Relaxed structures from a DFT study of these cases:
- a 2-atom In cluster on bare AlN(10-10)
- a single In adatom on bare AlN(10-10)
- a 3-atom In cluster on bare AlN(10-10)
- a 4-atom In cluster on bare AlN(10-10)

They can include metastable forms and reference structures, such as a clean host or a free molecule. Learned potentials proposed many of the starting structures, and made any amorphous part.

A slab (Al48InN48, net moment 1 μB), relaxed in r2SCAN+rVV10 with the first 48 atoms held:
97
Lattice="10.556 0 0 -4.6852 8.7729 0 0 0 27.4" pbc="T T F"
N 8.3 0.931 2
N 0.482 2.393 2
N 3.22 3.856 2
N 5.958 5.318 2
N -1.861 6.78 2
N 0.877 8.242 2
Al 1.306 0.851 2.201
Al 4.044 2.313 2.201
Al 6.782 3.775 2.201
Al -1.037 5.237 2.201
Al 1.701 6.699 2.201
Al 4.439 8.161 2.201
Al 6.656 0.716 2.763
N 3.024 0.928 2.84
Al -1.162 2.178 2.763
N 5.762 2.39 2.84
Al 1.576 3.64 2.763
N -2.057 3.853 2.84
Al 4.313 5.102 2.763
N 0.681 5.315 2.84
Al -3.505 6.564 2.763
N 3.419 6.777 2.84
Al -0.767 8.026 2.763
N -4.399 8.239 2.84
N 6.92 0.221 4.64
N -0.898 1.683 4.64
N 1.84 3.146 4.64
N 4.577 4.608 4.64
N -3.241 6.07 4.64
N -0.503 7.532 4.64
Al -0.01 0.019 4.68
Al 2.728 1.482 4.68
Al 5.466 2.944 4.68
Al -2.352 4.406 4.68
Al 0.386 5.868 4.68
Al 3.124 7.33 4.68
Al 5.277 0.003 5.512
N 1.644 0.218 5.535
Al 8.015 1.465 5.512
N 4.381 1.681 5.535
Al 0.197 2.927 5.512
N 7.119 3.143 5.535
Al 2.935 4.389 5.512
N -0.699 4.605 5.535
Al 5.672 5.852 5.512
N 2.039 6.067 5.535
Al -2.146 7.314 5.512
N 4.776 7.529 5.535
Al 1.374 0.741 7.332
N 8.285 0.948 7.324
N 0.475 2.415 7.323
Al 6.839 3.659 7.345
N 3.211 3.877 7.333
Al -0.971 5.125 7.345
N 5.944 5.335 7.317
N -1.864 6.8 7.314
Al 4.492 8.043 7.332
N 0.861 8.261 7.337
Al 4.105 2.194 7.351
Al 1.766 6.586 7.355
Al 6.634 0.749 8.191
N 3.004 0.948 8.226
Al -1.186 2.222 8.165
N 5.745 2.415 8.225
Al 1.556 3.678 8.189
N -2.07 3.877 8.203
Al 4.304 5.138 8.194
N 0.67 5.344 8.226
Al -3.511 6.59 8.168
N 3.415 6.807 8.236
Al -0.797 8.049 8.208
N -4.411 8.257 8.176
N 6.939 0.195 10.042
N 9.668 1.657 9.995
N 1.851 3.116 10.033
N 4.598 4.598 10.044
N -3.221 6.043 9.961
Al 5.874 8.761 9.978
Al 2.745 1.44 10.092
Al 5.48 2.91 10.104
Al -2.334 4.376 10.077
Al 0.402 5.841 10.109
Al 3.157 7.296 10.117
N -0.516 7.508 10.054
Al 5.212 0.109 10.678
Al 7.958 1.59 10.669
Al 0.128 3.036 10.672
Al 2.875 4.502 10.673
Al 5.669 5.945 10.713
N 1.616 0.184 10.837
N 7.13 3.131 10.85
N -0.691 4.581 10.844
Al -2.215 7.345 10.822
N 4.384 1.656 10.864
N 2.057 6.051 10.869
N 4.838 7.526 10.874
In -4.155 8.36 12.942

A slab (Al48InN48, net moment 1 μB), relaxed in r2SCAN+rVV10 with the first 48 atoms held:
97
Lattice="10.556 0 0 -4.6852 8.7729 0 0 0 27.4" pbc="T T F"
N 8.3 0.931 2
N 0.482 2.393 2
N 3.22 3.856 2
N 5.958 5.318 2
N -1.861 6.78 2
N 0.877 8.242 2
Al 1.306 0.851 2.201
Al 4.044 2.313 2.201
Al 6.782 3.775 2.201
Al -1.037 5.237 2.201
Al 1.701 6.699 2.201
Al 4.439 8.161 2.201
Al 6.656 0.716 2.763
N 3.024 0.928 2.84
Al -1.162 2.178 2.763
N 5.762 2.39 2.84
Al 1.576 3.64 2.763
N -2.057 3.853 2.84
Al 4.313 5.102 2.763
N 0.681 5.315 2.84
Al -3.505 6.564 2.763
N 3.419 6.777 2.84
Al -0.767 8.026 2.763
N -4.399 8.239 2.84
N 6.92 0.221 4.64
N -0.898 1.683 4.64
N 1.84 3.146 4.64
N 4.577 4.608 4.64
N -3.241 6.07 4.64
N -0.503 7.532 4.64
Al -0.01 0.019 4.68
Al 2.728 1.482 4.68
Al 5.466 2.944 4.68
Al -2.352 4.406 4.68
Al 0.386 5.868 4.68
Al 3.124 7.33 4.68
Al 5.277 0.003 5.512
N 1.644 0.218 5.535
Al 8.015 1.465 5.512
N 4.381 1.681 5.535
Al 0.197 2.927 5.512
N 7.119 3.143 5.535
Al 2.935 4.389 5.512
N -0.699 4.605 5.535
Al 5.672 5.852 5.512
N 2.039 6.067 5.535
Al -2.146 7.314 5.512
N 4.776 7.529 5.535
Al 1.36 0.732 7.334
N 8.284 0.95 7.335
Al 4.111 2.202 7.334
N 0.468 2.41 7.324
Al 6.843 3.656 7.349
N 3.212 3.876 7.323
Al -0.978 5.121 7.345
N 5.948 5.338 7.331
Al 1.767 6.587 7.345
N -1.873 6.798 7.319
N 0.873 8.262 7.315
Al 4.503 8.048 7.354
Al 6.627 0.738 8.208
N 3.012 0.947 8.18
Al 9.373 2.211 8.19
N 5.743 2.411 8.223
Al 1.552 3.683 8.167
N 8.483 3.877 8.224
Al 4.293 5.141 8.187
N 0.667 5.34 8.205
Al -3.517 6.6 8.19
N 3.408 6.806 8.224
Al -0.772 8.054 8.173
N -4.404 8.269 8.235
N 6.91 0.198 10.049
Al 2.738 1.448 9.987
N -0.879 1.658 10.04
N 1.85 3.119 9.998
N 4.589 4.579 10.03
N -3.223 6.056 10.038
N -0.484 7.508 9.972
Al 5.487 2.905 10.083
Al 8.219 4.371 10.102
Al 0.403 5.839 10.08
Al 3.14 7.304 10.108
Al -4.662 8.759 10.119
Al 7.95 1.571 10.677
Al 0.139 3.052 10.668
Al 2.867 4.499 10.672
Al 5.611 5.965 10.671
Al -2.161 7.412 10.691
Al 5.219 0.033 10.837
N 4.361 1.651 10.829
N 2.047 6.044 10.843
N 1.702 0.213 10.879
N 7.122 3.118 10.863
N -0.689 4.593 10.851
N 4.794 7.513 10.868
In 3.435 1.145 12.972

A slab (Al48InN48, net moment 1 μB), relaxed in r2SCAN+rVV10 with the first 48 atoms held:
97
Lattice="10.556 0 0 -4.6852 8.7729 0 0 0 27.4" pbc="T T F"
N 8.3 0.931 2
N 0.482 2.393 2
N 3.22 3.856 2
N 5.958 5.318 2
N -1.861 6.78 2
N 0.877 8.242 2
Al 1.306 0.851 2.201
Al 4.044 2.313 2.201
Al 6.782 3.775 2.201
Al -1.037 5.237 2.201
Al 1.701 6.699 2.201
Al 4.439 8.161 2.201
Al 6.656 0.716 2.763
N 3.024 0.928 2.84
Al -1.162 2.178 2.763
N 5.762 2.39 2.84
Al 1.576 3.64 2.763
N -2.057 3.853 2.84
Al 4.313 5.102 2.763
N 0.681 5.315 2.84
Al -3.505 6.564 2.763
N 3.419 6.777 2.84
Al -0.767 8.026 2.763
N -4.399 8.239 2.84
N 6.92 0.221 4.64
N -0.898 1.683 4.64
N 1.84 3.146 4.64
N 4.577 4.608 4.64
N -3.241 6.07 4.64
N -0.503 7.532 4.64
Al -0.01 0.019 4.68
Al 2.728 1.482 4.68
Al 5.466 2.944 4.68
Al -2.352 4.406 4.68
Al 0.386 5.868 4.68
Al 3.124 7.33 4.68
Al 5.277 0.003 5.512
N 1.644 0.218 5.535
Al 8.015 1.465 5.512
N 4.381 1.681 5.535
Al 0.197 2.927 5.512
N 7.119 3.143 5.535
Al 2.935 4.389 5.512
N -0.699 4.605 5.535
Al 5.672 5.852 5.512
N 2.039 6.067 5.535
Al -2.146 7.314 5.512
N 4.776 7.529 5.535
Al 1.37 0.731 7.346
N 8.285 0.945 7.323
Al 4.111 2.195 7.348
N 0.473 2.41 7.322
Al 6.842 3.663 7.343
N 3.217 3.876 7.323
Al -0.978 5.127 7.335
N 5.955 5.343 7.328
Al 1.76 6.587 7.343
N -1.87 6.798 7.318
Al 4.5 8.04 7.348
N 0.857 8.259 7.328
Al 6.631 0.747 8.18
N 3.01 0.96 8.214
Al 9.377 2.202 8.169
N 5.755 2.42 8.225
Al 1.565 3.668 8.169
N -2.06 3.874 8.215
Al 4.301 5.14 8.18
N 0.665 5.33 8.215
Al -3.511 6.614 8.201
N 3.398 6.799 8.225
Al -0.805 8.059 8.201
N 6.138 8.268 8.214
N 6.926 0.199 10.025
N 9.662 1.658 10.01
N 1.859 3.128 10.01
Al 8.199 4.381 10.048
N 4.593 4.59 10.025
Al 0.409 5.857 10.049
N -3.218 6.059 10.019
N -0.507 7.507 10.019
Al 2.746 1.432 10.091
Al 5.486 2.914 10.104
Al 3.138 7.297 10.103
Al -4.663 8.75 10.09
Al 5.201 0.112 10.659
Al 7.95 1.579 10.658
Al 0.161 2.995 10.652
Al 2.876 4.507 10.658
Al 5.624 5.976 10.659
N 1.644 0.217 10.853
N 4.392 1.665 10.855
N 7.144 3.136 10.87
N -0.679 4.566 10.87
N 2.031 6.044 10.869
Al -2.195 7.406 10.9
N 4.783 7.512 10.855
In -1.149 5.447 12.969

A slab (Al48InN48, net moment 1 μB), relaxed in PBEsol with the first 48 atoms held:
97
Lattice="10.556 0 0 -4.6852 8.7729 0 0 0 27.4" pbc="T T F"
N 8.3 0.931 2
N 0.482 2.393 2
N 3.22 3.856 2
N 5.958 5.318 2
N -1.861 6.78 2
N 0.877 8.242 2
Al 1.306 0.851 2.201
Al 4.044 2.313 2.201
Al 6.782 3.775 2.201
Al -1.037 5.237 2.201
Al 1.701 6.699 2.201
Al 4.439 8.161 2.201
Al 6.656 0.716 2.763
N 3.024 0.928 2.84
Al -1.162 2.178 2.763
N 5.762 2.39 2.84
Al 1.576 3.64 2.763
N -2.057 3.853 2.84
Al 4.313 5.102 2.763
N 0.681 5.315 2.84
Al -3.505 6.564 2.763
N 3.419 6.777 2.84
Al -0.767 8.026 2.763
N -4.399 8.239 2.84
N 6.92 0.221 4.64
N -0.898 1.683 4.64
N 1.84 3.146 4.64
N 4.577 4.608 4.64
N -3.241 6.07 4.64
N -0.503 7.532 4.64
Al -0.01 0.019 4.68
Al 2.728 1.482 4.68
Al 5.466 2.944 4.68
Al -2.352 4.406 4.68
Al 0.386 5.868 4.68
Al 3.124 7.33 4.68
Al 5.277 0.003 5.512
N 1.644 0.218 5.535
Al 8.015 1.465 5.512
N 4.381 1.681 5.535
Al 0.197 2.927 5.512
N 7.119 3.143 5.535
Al 2.935 4.389 5.512
N -0.699 4.605 5.535
Al 5.672 5.852 5.512
N 2.039 6.067 5.535
Al -2.146 7.314 5.512
N 4.776 7.529 5.535
N 8.284 0.946 7.328
N 0.472 2.412 7.326
Al 6.843 3.663 7.35
N 3.216 3.877 7.328
Al -0.978 5.126 7.341
N 5.955 5.346 7.332
Al 1.76 6.586 7.35
N -1.871 6.799 7.322
N 0.856 8.26 7.332
Al 1.37 0.731 7.352
Al 4.111 2.194 7.354
Al 4.5 8.039 7.354
Al 6.631 0.745 8.193
N 3.01 0.96 8.226
Al 9.377 2.2 8.182
N 5.755 2.421 8.238
Al 1.566 3.666 8.182
N -2.06 3.875 8.228
Al 4.303 5.139 8.193
N 0.664 5.33 8.229
Al -3.509 6.613 8.213
N 3.398 6.8 8.238
Al -0.805 8.057 8.213
N 6.138 8.269 8.226
N 6.926 0.195 10.04
N 9.663 1.653 10.022
N 1.862 3.125 10.023
N 4.596 4.588 10.04
N -3.213 6.061 10.033
N -0.511 7.504 10.033
Al 2.75 1.428 10.105
Al 5.487 2.909 10.119
Al 8.201 4.377 10.066
Al 0.411 5.854 10.066
Al 3.141 7.293 10.119
Al -4.662 8.745 10.105
Al 5.199 0.11 10.677
Al 7.949 1.579 10.674
Al 0.163 2.99 10.671
Al 2.877 4.508 10.674
Al 5.627 5.976 10.677
N 1.641 0.222 10.886
N 4.39 1.669 10.89
N 7.14 3.14 10.905
N -0.678 4.565 10.898
N 2.029 6.048 10.905
Al -2.195 7.405 10.929
N 4.782 7.515 10.89
In -1.15 5.449 12.99

A slab (Al48InN48, net moment 1 μB), relaxed in rev-vdW-DF2 with the first 48 atoms held:
97
Lattice="10.556 0 0 -4.6852 8.7729 0 0 0 27.4" pbc="T T F"
N 8.3 0.931 2
N 0.482 2.393 2
N 3.22 3.856 2
N 5.958 5.318 2
N -1.861 6.78 2
N 0.877 8.242 2
Al 1.306 0.851 2.201
Al 4.044 2.313 2.201
Al 6.782 3.775 2.201
Al -1.037 5.237 2.201
Al 1.701 6.699 2.201
Al 4.439 8.161 2.201
Al 6.656 0.716 2.763
N 3.024 0.928 2.84
Al -1.162 2.178 2.763
N 5.762 2.39 2.84
Al 1.576 3.64 2.763
N -2.057 3.853 2.84
Al 4.313 5.102 2.763
N 0.681 5.315 2.84
Al -3.505 6.564 2.763
N 3.419 6.777 2.84
Al -0.767 8.026 2.763
N -4.399 8.239 2.84
N 6.92 0.221 4.64
N -0.898 1.683 4.64
N 1.84 3.146 4.64
N 4.577 4.608 4.64
N -3.241 6.07 4.64
N -0.503 7.532 4.64
Al -0.01 0.019 4.68
Al 2.728 1.482 4.68
Al 5.466 2.944 4.68
Al -2.352 4.406 4.68
Al 0.386 5.868 4.68
Al 3.124 7.33 4.68
Al 5.277 0.003 5.512
N 1.644 0.218 5.535
Al 8.015 1.465 5.512
N 4.381 1.681 5.535
Al 0.197 2.927 5.512
N 7.119 3.143 5.535
Al 2.935 4.389 5.512
N -0.699 4.605 5.535
Al 5.672 5.852 5.512
N 2.039 6.067 5.535
Al -2.146 7.314 5.512
N 4.776 7.529 5.535
N 8.284 0.947 7.333
N 0.472 2.412 7.331
N 3.216 3.877 7.333
Al -0.977 5.126 7.348
N 5.953 5.346 7.338
N -1.871 6.8 7.329
N 0.856 8.261 7.338
Al 1.37 0.73 7.358
Al 4.111 2.194 7.36
Al 6.842 3.663 7.356
Al 1.761 6.586 7.356
Al 4.5 8.039 7.36
Al 6.632 0.745 8.205
N 3.01 0.959 8.239
Al 9.377 2.201 8.194
Al 1.566 3.666 8.194
N -2.062 3.876 8.24
Al 4.302 5.138 8.206
N 0.665 5.332 8.24
Al -3.509 6.61 8.226
Al -0.803 8.055 8.226
N 6.139 8.267 8.239
N 5.754 2.421 8.251
N 3.398 6.8 8.251
N 9.663 1.652 10.039
N 1.863 3.124 10.039
N 6.927 0.194 10.057
Al 2.75 1.428 10.124
Al 5.488 2.908 10.139
Al 8.205 4.376 10.085
N 4.596 4.586 10.057
Al 0.41 5.851 10.085
N -3.211 6.059 10.053
Al 3.14 7.292 10.139
N -0.511 7.502 10.053
Al -4.662 8.745 10.124
Al 5.204 0.102 10.713
Al 7.954 1.571 10.712
Al 0.168 2.981 10.709
Al 2.88 4.5 10.713
Al 5.631 5.968 10.713
N 1.642 0.221 10.906
N 4.392 1.664 10.91
N 7.143 3.137 10.923
N -0.675 4.559 10.918
N 2.03 6.044 10.923
N 4.784 7.511 10.91
Al -2.192 7.401 10.96
In -1.136 5.423 13.063

A slab (Al48In2N48), relaxed in r2SCAN+rVV10 with the first 48 atoms held:
98
Lattice="10.556 0 0 -4.6852 8.7729 0 0 0 27.4" pbc="T T F"
N 8.3 0.931 2
N 0.482 2.393 2
N 3.22 3.856 2
N 5.958 5.318 2
N -1.861 6.78 2
N 0.877 8.242 2
Al 1.306 0.851 2.201
Al 4.044 2.313 2.201
Al 6.782 3.775 2.201
Al -1.037 5.237 2.201
Al 1.701 6.699 2.201
Al 4.439 8.161 2.201
Al 6.656 0.716 2.763
N 3.024 0.928 2.84
Al -1.162 2.178 2.763
N 5.762 2.39 2.84
Al 1.576 3.64 2.763
N -2.057 3.853 2.84
Al 4.313 5.102 2.763
N 0.681 5.315 2.84
Al -3.505 6.564 2.763
N 3.419 6.777 2.84
Al -0.767 8.026 2.763
N -4.399 8.239 2.84
N 6.92 0.221 4.64
N -0.898 1.683 4.64
N 1.84 3.146 4.64
N 4.577 4.608 4.64
N -3.241 6.07 4.64
N -0.503 7.532 4.64
Al -0.01 0.019 4.68
Al 2.728 1.482 4.68
Al 5.466 2.944 4.68
Al -2.352 4.406 4.68
Al 0.386 5.868 4.68
Al 3.124 7.33 4.68
Al 5.277 0.003 5.512
N 1.644 0.218 5.535
Al 8.015 1.465 5.512
N 4.381 1.681 5.535
Al 0.197 2.927 5.512
N 7.119 3.143 5.535
Al 2.935 4.389 5.512
N -0.699 4.605 5.535
Al 5.672 5.852 5.512
N 2.039 6.067 5.535
Al -2.146 7.314 5.512
N 4.776 7.529 5.535
Al 1.37 0.731 7.347
N 8.284 0.945 7.324
Al 4.11 2.194 7.349
N 0.473 2.41 7.321
Al 6.841 3.665 7.342
N 3.217 3.876 7.324
Al -0.978 5.128 7.334
N 5.955 5.346 7.328
Al 1.76 6.589 7.342
N -1.87 6.798 7.316
Al 4.5 8.04 7.35
N 0.855 8.259 7.328
Al 6.63 0.745 8.181
N 3.009 0.96 8.216
Al 9.378 2.2 8.171
N 5.755 2.419 8.226
Al 1.566 3.665 8.171
N -2.06 3.871 8.21
Al 4.304 5.14 8.181
N 0.668 5.328 8.21
Al -3.508 6.616 8.204
N 3.398 6.798 8.227
Al -0.809 8.058 8.204
N 6.139 8.269 8.216
N 6.924 0.198 10.03
N 9.666 1.653 10.012
N 1.86 3.122 10.012
Al 8.191 4.386 10.037
N 4.595 4.591 10.029
Al 0.41 5.867 10.037
N -3.217 6.066 10.014
N -0.513 7.51 10.014
Al 2.746 1.421 10.098
Al 5.485 2.913 10.105
Al 3.139 7.297 10.106
Al -4.654 8.743 10.098
Al 5.196 0.108 10.66
Al 7.952 1.579 10.654
Al 0.164 2.99 10.661
Al 2.876 4.505 10.653
Al 5.631 5.977 10.66
N -0.678 4.564 10.833
N 1.653 0.201 10.864
N 4.393 1.666 10.863
N 7.145 3.137 10.874
N 2.029 6.042 10.874
N 4.782 7.511 10.864
Al -2.18 7.379 10.973
In -1.17 5.492 12.871
In -0.109 3.59 15.053

A slab (Al48In2N48), relaxed in r2SCAN+rVV10 with the first 48 atoms held:
98
Lattice="10.556 0 0 -4.6852 8.7729 0 0 0 27.4" pbc="T T F"
N 8.3 0.931 2
N 0.482 2.393 2
N 3.22 3.856 2
N 5.958 5.318 2
N -1.861 6.78 2
N 0.877 8.242 2
Al 1.306 0.851 2.201
Al 4.044 2.313 2.201
Al 6.782 3.775 2.201
Al -1.037 5.237 2.201
Al 1.701 6.699 2.201
Al 4.439 8.161 2.201
Al 6.656 0.716 2.763
N 3.024 0.928 2.84
Al -1.162 2.178 2.763
N 5.762 2.39 2.84
Al 1.576 3.64 2.763
N -2.057 3.853 2.84
Al 4.313 5.102 2.763
N 0.681 5.315 2.84
Al -3.505 6.564 2.763
N 3.419 6.777 2.84
Al -0.767 8.026 2.763
N -4.399 8.239 2.84
N 6.92 0.221 4.64
N -0.898 1.683 4.64
N 1.84 3.146 4.64
N 4.577 4.608 4.64
N -3.241 6.07 4.64
N -0.503 7.532 4.64
Al -0.01 0.019 4.68
Al 2.728 1.482 4.68
Al 5.466 2.944 4.68
Al -2.352 4.406 4.68
Al 0.386 5.868 4.68
Al 3.124 7.33 4.68
Al 5.277 0.003 5.512
N 1.644 0.218 5.535
Al 8.015 1.465 5.512
N 4.381 1.681 5.535
Al 0.197 2.927 5.512
N 7.119 3.143 5.535
Al 2.935 4.389 5.512
N -0.699 4.605 5.535
Al 5.672 5.852 5.512
N 2.039 6.067 5.535
Al -2.146 7.314 5.512
N 4.776 7.529 5.535
Al 1.368 0.728 7.347
N 8.276 0.945 7.328
Al 4.111 2.194 7.347
N 0.467 2.407 7.322
Al 6.845 3.662 7.344
N 3.216 3.876 7.322
Al -0.98 5.131 7.334
N 5.959 5.346 7.328
Al 1.758 6.593 7.334
N -1.864 6.804 7.321
Al 4.497 8.045 7.345
N 0.859 8.259 7.321
Al 6.613 0.744 8.202
N 3.005 0.962 8.209
Al 9.371 2.198 8.175
N 5.753 2.424 8.22
Al 1.566 3.657 8.164
N -2.056 3.877 8.219
Al 4.309 5.133 8.175
N 0.675 5.326 8.212
Al -3.504 6.616 8.202
N 3.397 6.79 8.222
Al -0.791 8.072 8.217
N 6.133 8.265 8.219
N 6.91 0.194 10.025
N 9.658 1.653 10.02
N 1.851 3.123 10.005
N 4.601 4.592 10.021
Al 0.388 5.859 10.012
N -3.211 6.063 10.024
N -0.494 7.517 10.012
Al 2.76 1.421 10.086
Al 5.486 2.896 10.098
Al 8.199 4.379 10.056
Al 3.149 7.319 10.062
Al -4.664 8.747 10.099
Al 7.938 1.565 10.663
Al 0.158 2.99 10.659
Al 2.902 4.457 10.658
Al 5.634 5.971 10.664
Al 5.211 0.084 10.885
N 1.647 0.21 10.851
N 4.385 1.676 10.85
N 7.143 3.132 10.867
N -0.671 4.57 10.873
N 2.049 6.024 10.878
Al -2.173 7.409 10.892
N 4.774 7.503 10.868
In -1.156 5.483 12.975
In 1.442 6.894 12.956

A slab (Al48In2N48), relaxed in r2SCAN+rVV10 with the first 48 atoms held:
98
Lattice="10.556 0 0 -4.6852 8.7729 0 0 0 27.4" pbc="T T F"
N 8.3 0.931 2
N 0.482 2.393 2
N 3.22 3.856 2
N 5.958 5.318 2
N -1.861 6.78 2
N 0.877 8.242 2
Al 1.306 0.851 2.201
Al 4.044 2.313 2.201
Al 6.782 3.775 2.201
Al -1.037 5.237 2.201
Al 1.701 6.699 2.201
Al 4.439 8.161 2.201
Al 6.656 0.716 2.763
N 3.024 0.928 2.84
Al -1.162 2.178 2.763
N 5.762 2.39 2.84
Al 1.576 3.64 2.763
N -2.057 3.853 2.84
Al 4.313 5.102 2.763
N 0.681 5.315 2.84
Al -3.505 6.564 2.763
N 3.419 6.777 2.84
Al -0.767 8.026 2.763
N -4.399 8.239 2.84
N 6.92 0.221 4.64
N -0.898 1.683 4.64
N 1.84 3.146 4.64
N 4.577 4.608 4.64
N -3.241 6.07 4.64
N -0.503 7.532 4.64
Al -0.01 0.019 4.68
Al 2.728 1.482 4.68
Al 5.466 2.944 4.68
Al -2.352 4.406 4.68
Al 0.386 5.868 4.68
Al 3.124 7.33 4.68
Al 5.277 0.003 5.512
N 1.644 0.218 5.535
Al 8.015 1.465 5.512
N 4.381 1.681 5.535
Al 0.197 2.927 5.512
N 7.119 3.143 5.535
Al 2.935 4.389 5.512
N -0.699 4.605 5.535
Al 5.672 5.852 5.512
N 2.039 6.067 5.535
Al -2.146 7.314 5.512
N 4.776 7.529 5.535
Al 1.365 0.733 7.344
N 8.288 0.948 7.326
Al 4.112 2.196 7.345
N 0.472 2.413 7.318
N 3.22 3.876 7.314
Al -0.982 5.126 7.334
N 5.95 5.343 7.328
Al 1.761 6.588 7.338
N -1.873 6.796 7.319
Al 4.498 8.039 7.348
N 0.857 8.258 7.33
Al 6.847 3.669 7.351
Al 6.633 0.748 8.178
N 3.011 0.953 8.204
Al -1.176 2.21 8.175
N 5.759 2.418 8.221
Al 1.577 3.668 8.168
N -2.054 3.884 8.241
Al 4.295 5.13 8.194
N 0.665 5.329 8.206
Al -3.516 6.608 8.202
N 3.394 6.795 8.228
Al -0.808 8.057 8.197
N 6.134 8.267 8.215
N 6.928 0.19 10.026
N -0.894 1.672 10.016
N 1.865 3.134 9.97
N 4.598 4.591 10.02
Al 0.416 5.845 10.011
N -3.222 6.063 10.02
N -0.511 7.494 10.031
Al 2.737 1.444 10.071
Al 5.492 2.921 10.098
Al -2.345 4.389 10.1
Al 3.142 7.287 10.091
Al 5.877 8.757 10.086
Al 5.195 0.121 10.639
Al 7.949 1.578 10.656
Al 0.19 2.993 10.662
Al 5.621 5.968 10.667
N 1.627 0.242 10.841
N 4.387 1.669 10.832
Al 2.937 4.404 10.813
N 7.143 3.131 10.879
N -0.645 4.579 10.936
N 2.033 6.02 10.862
Al -2.236 7.427 10.893
N 4.777 7.509 10.863
In -0.945 6.011 12.843
In 1.757 5.085 13.108

A slab (Al48In2N48), relaxed in r2SCAN+rVV10 with the first 48 atoms held:
98
Lattice="10.556 0 0 -4.6852 8.7729 0 0 0 27.4" pbc="T T F"
N 8.3 0.931 2
N 0.482 2.393 2
N 3.22 3.856 2
N 5.958 5.318 2
N -1.861 6.78 2
N 0.877 8.242 2
Al 1.306 0.851 2.201
Al 4.044 2.313 2.201
Al 6.782 3.775 2.201
Al -1.037 5.237 2.201
Al 1.701 6.699 2.201
Al 4.439 8.161 2.201
Al 6.656 0.716 2.763
N 3.024 0.928 2.84
Al -1.162 2.178 2.763
N 5.762 2.39 2.84
Al 1.576 3.64 2.763
N -2.057 3.853 2.84
Al 4.313 5.102 2.763
N 0.681 5.315 2.84
Al -3.505 6.564 2.763
N 3.419 6.777 2.84
Al -0.767 8.026 2.763
N -4.399 8.239 2.84
N 6.92 0.221 4.64
N -0.898 1.683 4.64
N 1.84 3.146 4.64
N 4.577 4.608 4.64
N -3.241 6.07 4.64
N -0.503 7.532 4.64
Al -0.01 0.019 4.68
Al 2.728 1.482 4.68
Al 5.466 2.944 4.68
Al -2.352 4.406 4.68
Al 0.386 5.868 4.68
Al 3.124 7.33 4.68
Al 5.277 0.003 5.512
N 1.644 0.218 5.535
Al 8.015 1.465 5.512
N 4.381 1.681 5.535
Al 0.197 2.927 5.512
N 7.119 3.143 5.535
Al 2.935 4.389 5.512
N -0.699 4.605 5.535
Al 5.672 5.852 5.512
N 2.039 6.067 5.535
Al -2.146 7.314 5.512
N 4.776 7.529 5.535
Al 1.369 0.731 7.347
N 8.285 0.945 7.324
Al 4.11 2.195 7.349
N 0.473 2.41 7.321
Al 6.84 3.664 7.342
N 3.217 3.876 7.324
Al -0.978 5.128 7.334
N 5.955 5.345 7.328
Al 1.761 6.589 7.342
N -1.87 6.797 7.317
Al 4.5 8.041 7.349
N 0.856 8.259 7.328
Al 6.63 0.746 8.181
N 3.008 0.96 8.217
Al 9.378 2.201 8.171
N 5.755 2.419 8.226
Al 1.565 3.666 8.171
N -2.061 3.872 8.209
Al 4.303 5.14 8.181
N 0.668 5.329 8.209
Al -3.509 6.616 8.203
N 3.399 6.799 8.226
Al -0.808 8.059 8.203
N -4.417 8.269 8.217
N 6.926 0.197 10.027
N 9.666 1.654 10.013
N 1.86 3.122 10.013
Al 8.191 4.384 10.035
N 4.594 4.589 10.027
Al 0.411 5.866 10.034
N -3.218 6.063 10.013
N -0.51 7.509 10.013
Al 2.746 1.422 10.098
Al 5.485 2.911 10.105
Al 3.14 7.296 10.105
Al -4.656 8.745 10.098
Al 5.199 0.107 10.661
Al 7.952 1.577 10.655
Al 0.162 2.992 10.66
Al 2.876 4.503 10.655
Al 5.629 5.974 10.661
N -0.679 4.567 10.83
N 1.651 0.204 10.87
N 4.394 1.663 10.862
N 7.145 3.135 10.868
N 2.03 6.041 10.869
N 4.784 7.509 10.862
Al -2.183 7.383 10.952
In -1.164 5.489 12.866
In -0.093 3.561 14.992
